Relaxed point defects in GaAs (F-43m)

Each is one defect in a periodic cell, named by the atoms that it adds and removes. Nearby atoms may have rearranged, and its site needn't be the most stable one. Unless it was free, the lattice is the bulk crystal's, which may come from another functional.

One interstitial Zn atom (As64Ga64Zn, charge +2), relaxed in r2SCAN:
129
Lattice="-11.3329 0 11.3329 0 11.3329 11.3329 -11.3329 11.3329 0" pbc="T T T"
Ga -2.829 2.827 0.021
Ga -0.076 0.079 0.082
Ga -5.577 5.578 0.094
Ga -8.495 8.497 0.109
Ga -2.83 0.007 2.837
Ga -5.648 2.827 2.84
Ga -0.012 2.827 2.836
Ga -2.83 5.645 2.838
Ga -8.493 5.665 2.852
Ga -11.333 8.501 2.85
Ga -5.665 8.493 2.854
Ga -8.502 11.331 2.853
As -4.25 4.249 4.26
As -7.082 7.082 4.256
As -9.914 9.913 4.256
As -12.747 12.744 4.257
Ga -5.592 0.075 5.595
Ga -0.079 5.588 5.589
Ga -2.833 2.827 5.66
Ga -8.498 2.85 5.663
Ga -11.331 5.67 5.669
Ga -5.668 5.666 5.671
Ga -14.151 8.501 5.665
Ga -8.499 8.497 5.673
Ga -2.852 8.495 5.665
Ga -11.331 11.327 5.669
Ga -5.67 11.33 5.672
Ga -8.504 14.148 5.667
As -7.085 4.253 7.083
As -9.916 7.083 7.084
As -4.254 7.083 7.083
As -12.745 9.913 7.084
As -7.083 9.914 7.084
As -9.914 12.742 7.083
As -15.573 12.757 7.103
As -12.758 15.57 7.098
Ga -8.507 0.107 8.497
Ga -11.338 2.85 8.503
Ga -5.667 2.85 8.497
Ga -14.149 5.664 8.507
Ga -8.5 5.671 8.499
Ga -2.848 5.666 8.495
Ga -16.894 8.494 8.502
Ga -11.328 8.498 8.5
Ga -5.671 8.498 8.5
Ga -0.104 8.506 8.494
Ga -14.149 11.33 8.497
Ga -8.499 11.325 8.5
Ga -2.849 11.334 8.503
Ga -11.33 14.147 8.494
Ga -5.664 14.147 8.508
Ga -8.492 16.892 8.501
As -9.917 4.253 9.914
As -12.745 7.082 9.917
As -7.084 7.084 9.915
As -15.565 9.934 9.939
As -9.915 9.914 9.915
As -4.253 9.916 9.914
As -12.745 12.748 9.916
As -7.081 12.742 9.916
As -18.398 12.766 9.934
As -15.585 15.588 9.915
As -9.93 15.562 9.934
As -12.763 18.399 9.931
Ga -8.503 2.85 11.332
Ga -11.331 5.665 11.331
Ga -5.669 5.672 11.329
Ga -14.147 8.494 11.332
Ga -8.499 8.498 11.327
Ga -2.846 8.504 11.33
Ga -16.987 11.345 11.344
Ga -11.328 11.329 11.327
Ga -5.665 11.329 11.332
Ga -8.491 14.146 11.332
Ga -14.166 14.167 11.322
Ga -11.342 16.987 11.341
As -9.917 7.082 12.743
As -12.748 9.92 12.747
As -7.083 9.915 12.744
As -9.916 12.749 12.746
As -18.418 15.588 12.745
As -15.585 18.42 12.745
As -12.742 4.251 12.75
As -15.567 7.097 12.764
As -18.392 9.935 12.771
As -4.25 12.741 12.752
As -21.229 12.759 12.762
As -15.576 12.762 12.755
As -12.758 15.579 12.753
As -7.094 15.567 12.765
As -9.933 18.394 12.769
As -12.758 21.233 12.761
Ga -8.506 5.665 14.15
Ga -11.335 8.494 14.145
Ga -8.495 11.333 14.148
Ga -5.666 8.504 14.151
Ga -14.169 11.329 14.162
Ga -17.009 14.168 14.163
Ga -11.328 14.169 14.16
Ga -14.168 17.007 14.162
As -12.761 7.097 15.571
As -15.584 9.92 15.584
As -9.94 9.937 15.559
As -18.413 12.749 15.586
As -12.76 12.762 15.569
As -7.098 12.758 15.574
As -21.236 15.57 15.573
As -15.578 15.579 15.572
As -9.92 15.585 15.582
As -18.401 18.399 15.564
As -12.749 18.414 15.583
As -15.573 21.236 15.575
Ga -8.503 8.503 16.892
Ga -11.349 11.349 16.98
Ga -14.169 14.169 17.001
Ga -16.99 16.989 16.986
As -12.771 9.939 18.391
As -15.584 12.75 18.415
As -9.942 12.771 18.392
As -18.394 15.56 18.398
As -12.751 15.585 18.413
As -21.276 18.386 18.385
As -15.563 18.393 18.399
As -18.392 21.274 18.39
Zn -19.823 19.82 19.859
As -12.761 12.759 21.237
As -15.569 15.568 21.242
As -18.377 18.376 21.287
As -21.279 21.28 21.28

One interstitial Zn atom (As64Ga64Zn), relaxed in r2SCAN:
129
Lattice="-11.3329 0 11.3329 0 11.3329 11.3329 -11.3329 11.3329 0" pbc="T T T"
Ga -0.002 -0.001 0.003
Ga -2.831 2.83 0.003
Ga -5.657 5.651 0.024
Ga -8.516 8.507 0.032
Ga -5.663 2.829 2.833
Ga -8.504 5.666 2.837
Ga -2.83 5.661 2.836
Ga -11.34 8.502 2.836
Ga -5.668 8.5 2.838
Ga -14.167 11.33 2.837
Ga -8.505 11.336 2.839
Ga -11.33 14.165 2.838
As -12.748 12.748 4.25
As -4.247 4.247 4.253
As -7.084 7.082 4.253
As -9.919 9.917 4.254
Ga -5.65 0.027 5.661
Ga -8.5 2.832 5.672
Ga -0.025 5.647 5.667
Ga -11.335 5.667 5.67
Ga -5.665 5.664 5.669
Ga -14.134 8.509 5.661
Ga -8.502 8.5 5.671
Ga -2.832 8.498 5.673
Ga -11.335 11.335 5.67
Ga -5.667 11.332 5.673
Ga -8.512 14.137 5.666
Ga -14.161 14.161 5.668
As -7.083 4.249 7.088
As -9.918 7.083 7.089
As -4.249 7.081 7.088
As -12.744 9.926 7.092
As -7.084 9.916 7.089
As -9.927 12.744 7.094
As -15.573 12.757 7.089
As -12.758 15.57 7.093
Ga -8.507 0.025 8.515
Ga -11.337 2.833 8.504
Ga -14.145 5.657 8.51
Ga -8.502 5.665 8.506
Ga -11.334 8.5 8.505
Ga -5.665 8.498 8.506
Ga -0.03 8.499 8.517
Ga -8.501 11.332 8.506
Ga -2.835 11.332 8.505
Ga -14.149 11.352 8.504
Ga -11.354 14.146 8.509
Ga -5.662 14.14 8.512
Ga -16.999 14.164 8.505
Ga -14.166 16.997 8.507
Ga -16.93 8.564 8.566
Ga -8.575 16.92 8.573
As -9.918 4.248 9.924
As -12.747 7.086 9.928
As -7.083 7.081 9.922
As -9.916 9.915 9.922
As -4.249 9.916 9.924
As -12.751 12.747 9.936
As -7.087 12.744 9.93
As -18.416 12.757 9.929
As -15.583 15.58 9.921
As -12.76 18.414 9.931
As -15.54 9.969 9.97
As -9.976 15.534 9.982
Ga -11.333 5.666 11.34
Ga -8.499 8.499 11.339
Ga -11.329 11.327 11.343
Ga -5.667 11.332 11.339
Ga -19.832 14.164 11.342
Ga -14.171 14.167 11.344
Ga -16.998 16.997 11.338
Ga -14.164 19.829 11.341
Ga -14.152 8.494 11.355
Ga -17.008 11.353 11.36
Ga -8.498 14.146 11.359
Ga -11.36 17.001 11.365
As -18.412 15.574 12.749
As -15.573 18.413 12.746
As -12.747 4.246 12.752
As -15.578 7.084 12.758
As -9.921 7.087 12.753
As -18.419 9.922 12.762
As -12.747 9.916 12.763
As -7.085 9.921 12.751
As -21.251 12.75 12.752
As -15.581 12.75 12.763
As -9.918 12.745 12.764
As -4.247 12.747 12.752
As -12.754 15.576 12.763
As -7.086 15.576 12.761
As -9.927 18.418 12.764
As -12.751 21.251 12.752
Ga -8.504 5.653 14.145
Ga -5.652 8.502 14.137
Ga -11.337 8.495 14.169
Ga -14.168 11.331 14.178
Ga -8.495 11.339 14.166
Ga -16.999 14.158 14.166
Ga -11.334 14.164 14.177
Ga -14.157 16.998 14.163
As -18.409 18.414 15.527
As -12.752 7.084 15.584
As -15.585 9.913 15.59
As -9.941 9.946 15.569
As -18.414 12.745 15.583
As -12.75 12.747 15.591
As -7.083 12.756 15.582
As -21.247 15.581 15.589
As -15.551 15.556 15.558
As -9.916 15.582 15.589
As -12.743 18.417 15.58
As -15.582 21.245 15.586
Ga -8.529 8.524 16.961
Ga -11.344 11.343 17.012
Ga -14.158 14.157 17.004
Ga -16.969 16.965 16.968
As -12.755 9.92 18.423
As -15.578 12.746 18.42
As -9.922 12.755 18.423
As -18.424 15.535 18.426
As -12.746 15.577 18.419
As -21.304 18.406 18.429
As -15.531 18.423 18.419
As -18.409 21.305 18.424
Zn -18.427 18.417 18.48
As -12.749 12.748 21.251
As -15.581 15.578 21.252
As -18.421 18.415 21.303
As -21.254 21.249 21.253

One interstitial Zn atom (As64Ga64Zn, charge +1, atomic moments summing to 0.6 μB), relaxed in r2SCAN:
129
Lattice="-11.3329 0 11.3329 0 11.3329 11.3329 -11.3329 11.3329 0" pbc="T T T"
Ga -2.832 2.832 0.008
Ga -0.068 0.058 0.07
Ga -5.6 5.592 0.064
Ga -8.498 8.499 0.08
Ga -2.833 0.006 2.833
Ga -5.661 2.832 2.836
Ga -0.006 2.832 2.832
Ga -8.499 5.664 2.842
Ga -2.833 5.662 2.834
Ga -11.339 8.505 2.842
Ga -5.665 8.498 2.842
Ga -8.504 11.338 2.84
As -7.083 7.083 4.249
As -9.916 9.918 4.248
As -4.249 4.251 4.25
As -12.75 12.751 4.252
Ga -5.597 0.055 5.601
Ga -0.06 5.594 5.607
Ga -8.497 2.842 5.661
Ga -2.835 2.832 5.663
Ga -11.333 5.668 5.665
Ga -5.667 5.666 5.665
Ga -14.156 8.504 5.658
Ga -8.5 8.5 5.666
Ga -2.844 8.497 5.662
Ga -11.333 11.332 5.665
Ga -5.668 11.332 5.666
Ga -8.503 14.155 5.66
As -7.084 4.252 7.081
As -9.916 7.084 7.081
As -4.252 7.083 7.081
As -12.749 9.917 7.081
As -7.084 9.917 7.082
As -9.916 12.749 7.081
As -15.573 12.761 7.089
As -12.763 15.571 7.091
Ga -8.505 0.071 8.499
Ga -11.338 2.843 8.502
Ga -5.664 2.843 8.494
Ga -14.156 5.664 8.499
Ga -8.5 5.669 8.498
Ga -2.844 5.665 8.496
Ga -16.919 8.496 8.501
Ga -11.332 8.5 8.497
Ga -5.668 8.5 8.498
Ga -0.08 8.503 8.497
Ga -14.157 11.337 8.494
Ga -8.5 11.332 8.498
Ga -2.843 11.339 8.502
Ga -11.336 14.155 8.495
Ga -5.663 14.156 8.5
Ga -8.496 16.915 8.5
As -9.917 4.252 9.915
As -12.749 7.083 9.914
As -7.084 7.084 9.914
As -15.568 9.934 9.929
As -9.916 9.917 9.914
As -4.252 9.918 9.914
As -12.748 12.748 9.915
As -7.082 12.749 9.915
As -18.403 12.763 9.927
As -15.584 15.585 9.915
As -9.931 15.566 9.929
As -12.765 18.404 9.929
Ga -8.504 2.842 11.334
Ga -11.333 5.667 11.331
Ga -5.668 5.668 11.331
Ga -14.156 8.498 11.332
Ga -8.5 8.5 11.33
Ga -2.844 8.504 11.336
Ga -16.992 11.343 11.337
Ga -11.331 11.331 11.33
Ga -5.667 11.332 11.332
Ga -14.165 14.167 11.326
Ga -8.496 14.156 11.333
Ga -11.34 16.992 11.336
As -9.917 7.084 12.747
As -12.749 9.917 12.747
As -7.083 9.917 12.748
As -9.915 12.749 12.747
As -18.418 15.585 12.747
As -15.584 18.418 12.747
As -12.749 4.253 12.75
As -15.573 7.096 12.758
As -18.4 9.934 12.763
As -4.252 12.749 12.75
As -21.244 12.763 12.759
As -15.578 12.757 12.751
As -12.754 15.58 12.75
As -7.093 15.57 12.763
As -9.934 18.403 12.764
As -12.766 21.246 12.764
Ga -8.502 5.666 14.156
Ga -11.334 8.498 14.156
Ga -5.662 8.504 14.156
Ga -14.167 11.331 14.162
Ga -8.496 11.337 14.157
Ga -17.004 14.167 14.163
Ga -11.33 14.167 14.161
Ga -14.167 17.003 14.163
As -12.757 7.094 15.574
As -15.583 9.919 15.581
As -9.931 9.933 15.567
As -18.414 12.749 15.581
As -12.756 12.757 15.574
As -7.088 12.759 15.573
As -21.241 15.571 15.568
As -15.58 15.58 15.575
As -9.918 15.583 15.581
As -18.402 18.405 15.567
As -12.749 18.415 15.581
As -15.568 21.247 15.566
Ga -8.503 8.5 16.923
Ga -11.343 11.343 16.987
Ga -14.168 14.167 16.999
Ga -16.993 16.993 16.989
As -12.767 9.935 18.398
As -15.584 12.75 18.413
As -9.932 12.765 18.399
As -18.401 15.565 18.398
As -12.75 15.584 18.413
As -21.29 18.375 18.377
As -15.566 18.404 18.397
As -18.379 21.284 18.38
Zn -19.83 19.83 19.841
As -12.761 12.762 21.244
As -15.567 15.569 21.24
As -18.371 18.37 21.294
As -21.289 21.285 21.289

One interstitial N atom (As27Ga27N, charge -3), loosely relaxed in r2SCAN:
55
Lattice="-8.4997 0 8.4997 0 8.4997 8.4997 -8.4997 8.4997 0" pbc="T T T"
Ga -0.016 0.014 0.015
Ga -2.85 2.85 0.06
Ga -5.677 5.676 0.055
Ga -5.682 2.841 2.849
Ga -8.45 5.685 2.849
Ga -5.691 8.454 2.848
Ga -2.838 0.069 2.853
Ga -0.076 2.841 2.853
Ga -2.846 5.686 2.85
As -4.264 4.263 4.276
As -7.122 7.122 4.292
As -9.905 9.902 4.294
Ga -5.677 0.056 5.682
Ga -8.471 2.853 5.68
Ga -5.688 5.689 5.69
Ga -0.057 5.673 5.681
Ga -2.851 8.469 5.682
Ga -11.34 11.335 5.691
Ga -8.512 8.511 5.82
As -10.002 7.016 7.037
As -7.019 10.004 7.037
As -7.122 4.285 7.117
As -4.285 7.121 7.118
As -12.743 9.902 7.119
As -9.904 12.739 7.117
Ga -5.687 2.842 8.449
Ga -2.841 5.683 8.448
Ga -8.506 5.8 8.537
Ga -11.224 8.516 8.531
Ga -5.801 8.505 8.535
Ga -8.517 11.224 8.533
As -12.764 12.763 9.744
As -9.918 4.28 9.919
As -12.749 7.111 9.915
As -15.594 9.937 9.939
As -4.277 9.912 9.918
As -7.107 12.745 9.915
As -9.935 15.587 9.939
As -6.988 6.986 10.046
As -10.036 10.037 10.042
Ga -8.512 8.512 11.226
Ga -11.623 11.614 11.595
Ga -13.898 13.901 11.606
As -9.913 7.113 12.753
As -12.771 9.761 12.752
As -7.113 9.913 12.753
As -15.756 12.752 12.757
N -12.761 12.758 12.757
As -9.769 12.77 12.75
As -12.755 15.758 12.758
Ga -13.905 11.61 13.894
Ga -11.616 13.906 13.893
As -9.94 9.94 15.59
As -15.589 15.586 15.591
As -12.762 12.761 15.743

One interstitial N atom (As27Ga27N, charge -1), loosely relaxed in r2SCAN:
55
Lattice="-8.4997 0 8.4997 0 8.4997 8.4997 -8.4997 8.4997 0" pbc="T T T"
Ga -5.645 5.641 0.034
Ga -5.673 8.43 2.847
Ga -11.175 8.604 2.82
As -4.208 4.228 4.241
As -7.123 7.024 4.244
As -9.777 9.947 4.26
Ga -5.607 0.041 5.584
Ga -5.647 5.642 5.644
Ga -11.383 5.712 5.688
Ga -8.499 8.425 5.726
Ga -11.265 11.326 5.652
Ga -5.707 11.041 6.005
As -7.115 4.234 7.017
As -12.682 9.891 7.048
As -9.746 12.7 7.002
As -9.96 7.076 7.141
As -4.211 7.057 7.066
As -7.167 9.733 7.319
Ga -11.123 14.179 8.326
Ga -5.613 2.854 8.377
Ga -16.885 8.505 8.44
Ga -11.294 2.833 8.516
Ga -8.48 5.65 8.487
Ga -5.622 8.381 8.593
Ga -11.257 8.574 8.593
Ga -8.597 11.234 8.636
As -12.595 12.794 9.615
As -9.847 4.216 9.941
As -12.706 7.068 9.928
As -15.464 9.913 9.865
As -4.21 9.907 9.923
As -7.106 12.724 9.925
As -9.841 15.624 9.853
As -7.1 7.033 9.977
As -10.13 10.083 10.122
Ga -5.318 5.851 11.052
Ga -8.571 8.571 11.241
Ga -11.276 5.653 11.341
Ga -16.861 11.305 11.312
Ga -5.655 11.325 11.327
Ga -8.573 14.123 11.319
Ga -12.273 11.905 11.856
N -13.827 13.033 12.398
As -9.825 7.047 12.745
As -7.107 9.924 12.712
As -10.083 12.766 12.732
As -12.598 15.731 12.674
As -12.85 9.793 12.897
As -15.441 12.42 12.968
Ga -8.576 11.346 14.083
Ga -16.825 14.119 14.098
Ga -11.257 8.453 14.165
As -15.466 15.576 15.529
As -9.883 9.908 15.583
As -12.75 12.708 15.622

One interstitial N atom (As27Ga27N, charge +1), loosely relaxed in r2SCAN:
55
Lattice="-8.4997 0 8.4997 0 8.4997 8.4997 -8.4997 8.4997 0" pbc="T T T"
Ga -5.655 5.653 0.087
Ga -2.765 2.761 0.154
Ga -8.526 8.526 0.156
Ga -5.665 2.809 2.88
Ga -8.505 5.64 2.881
Ga -2.807 5.661 2.881
Ga -5.64 8.497 2.881
As -9.92 9.919 4.223
As -4.235 4.234 4.268
As -7.083 7.08 4.264
Ga -8.512 8.512 5.64
Ga -8.49 2.786 5.708
Ga -5.66 5.659 5.657
Ga -2.79 8.492 5.709
Ga -11.316 11.316 5.67
Ga -14.228 8.519 5.827
Ga -8.527 14.233 5.829
As -9.975 7.115 7.035
As -7.12 9.975 7.037
As -7.079 4.242 7.075
As -4.246 7.08 7.075
As -12.714 9.908 7.105
As -9.915 12.719 7.11
Ga -8.588 5.649 8.385
Ga -5.655 8.585 8.387
Ga -5.671 2.8 8.461
Ga -2.808 5.674 8.466
Ga -11.333 8.49 8.546
Ga -8.494 11.335 8.547
As -7.26 7.253 9.66
As -12.672 12.668 9.83
As -9.909 9.907 9.949
As -9.857 4.271 9.976
As -12.723 7.078 9.975
As -15.536 9.949 9.987
As -4.278 9.856 9.975
As -7.083 12.726 9.975
As -9.954 15.54 9.987
Ga -5.755 5.736 10.629
Ga -8.489 8.49 11.394
Ga -11.318 11.313 11.393
Ga -16.86 11.448 11.405
Ga -11.453 16.863 11.406
N -14.462 14.464 12.488
As -9.881 7.066 12.803
As -12.717 9.905 12.804
As -7.061 9.877 12.803
As -9.905 12.71 12.804
As -15.41 12.929 13.067
As -12.919 15.401 13.065
Ga -14.039 11.32 14.278
Ga -11.319 14.029 14.279
As -9.893 9.893 15.66
As -12.688 12.684 15.771
As -15.611 15.61 15.756

One interstitial N atom (As27Ga27N, charge -2, atomic moments summing to 0.7 μB), loosely relaxed in r2SCAN:
55
Lattice="-8.4997 0 8.4997 0 8.4997 8.4997 -8.4997 8.4997 0" pbc="T T T"
Ga -0.014 0.014 0.01
Ga -2.834 2.832 0.08
Ga -5.696 5.694 0.081
Ga -2.828 0.041 2.845
Ga -0.047 2.829 2.847
Ga -8.482 5.695 2.845
Ga -5.698 8.482 2.844
Ga -5.678 2.845 2.854
Ga -2.85 5.679 2.855
As -4.266 4.263 4.273
As -7.109 7.11 4.269
As -9.92 9.916 4.27
Ga -5.686 0.036 5.68
Ga -8.488 2.84 5.681
Ga -2.845 2.842 5.679
Ga -5.685 5.685 5.68
Ga -0.037 5.685 5.68
Ga -2.84 8.486 5.681
Ga -8.514 8.513 5.753
As -9.983 7.039 7.04
As -7.04 9.981 7.041
As -7.117 4.275 7.094
As -4.274 7.116 7.095
As -12.753 9.907 7.093
As -9.908 12.749 7.091
Ga -5.689 2.838 8.441
Ga -2.835 5.685 8.439
Ga -8.509 5.755 8.525
Ga -11.267 8.519 8.522
Ga -5.759 8.502 8.525
Ga -8.517 11.268 8.522
As -12.76 12.76 9.741
As -9.916 4.271 9.939
As -12.754 7.114 9.936
As -15.593 9.936 9.924
As -4.271 9.909 9.936
As -7.112 12.753 9.938
As -9.934 15.589 9.922
As -7.007 7 10.011
As -10.016 10.019 10.008
Ga -8.512 8.512 11.239
Ga -11.609 11.604 11.567
Ga -13.912 13.914 11.567
As -9.919 7.104 12.751
As -12.773 9.807 12.76
As -7.105 9.919 12.752
As -15.711 12.749 12.761
N -12.76 12.759 12.79
As -9.813 12.774 12.762
As -12.753 15.714 12.76
Ga -13.941 11.58 14.005
Ga -11.584 13.943 14.005
As -9.94 9.938 15.599
As -15.588 15.587 15.599
As -12.765 12.763 15.79

One interstitial N atom (As27Ga27N, atomic moments summing to 0.6 μB), loosely relaxed in r2SCAN:
55
Lattice="-8.4997 0 8.4997 0 8.4997 8.4997 -8.4997 8.4997 0" pbc="T T T"
Ga -2.794 2.787 0.101
Ga -5.655 5.655 0.059
Ga -8.507 8.508 0.106
Ga -5.656 2.809 2.863
Ga -2.805 5.648 2.864
Ga -8.511 5.658 2.865
Ga -5.656 8.505 2.864
As -9.922 9.91 4.237
As -4.231 4.229 4.272
As -7.087 7.085 4.269
Ga -5.66 5.658 5.661
Ga -8.514 8.511 5.666
Ga -2.798 8.488 5.691
Ga -11.314 11.31 5.688
Ga -5.611 11.323 5.75
Ga -11.32 5.606 5.756
Ga -14.176 8.516 5.796
Ga -8.515 14.176 5.79
As -7.078 4.239 7.079
As -9.948 7.104 7.077
As -4.244 7.08 7.08
As -12.718 9.92 7.131
As -7.111 9.953 7.073
As -9.924 12.721 7.127
Ga -8.575 5.635 8.419
Ga -5.65 8.571 8.419
Ga -2.808 5.677 8.485
Ga -14.173 11.305 8.488
Ga -11.325 8.495 8.557
Ga -8.501 11.328 8.556
As -7.227 7.215 9.694
As -12.689 12.693 9.852
As -9.865 4.237 9.967
As -12.731 7.075 9.969
As -15.568 9.95 9.976
As -9.908 9.908 9.979
As -4.252 9.863 9.965
As -7.082 12.736 9.967
As -9.953 15.572 9.974
Ga -5.751 5.731 10.757
Ga -8.473 8.473 11.397
Ga -11.33 11.329 11.401
Ga -11.419 16.903 11.449
Ga -16.904 11.406 11.455
N -14.439 14.455 12.595
As -9.884 7.049 12.797
As -12.738 9.907 12.802
As -7.049 9.882 12.799
As -9.908 12.736 12.803
As -15.478 12.853 12.972
As -12.844 15.481 12.983
Ga -8.49 11.293 14.191
As -9.899 9.895 15.637
As -12.71 12.707 15.699
As -15.596 15.594 15.694
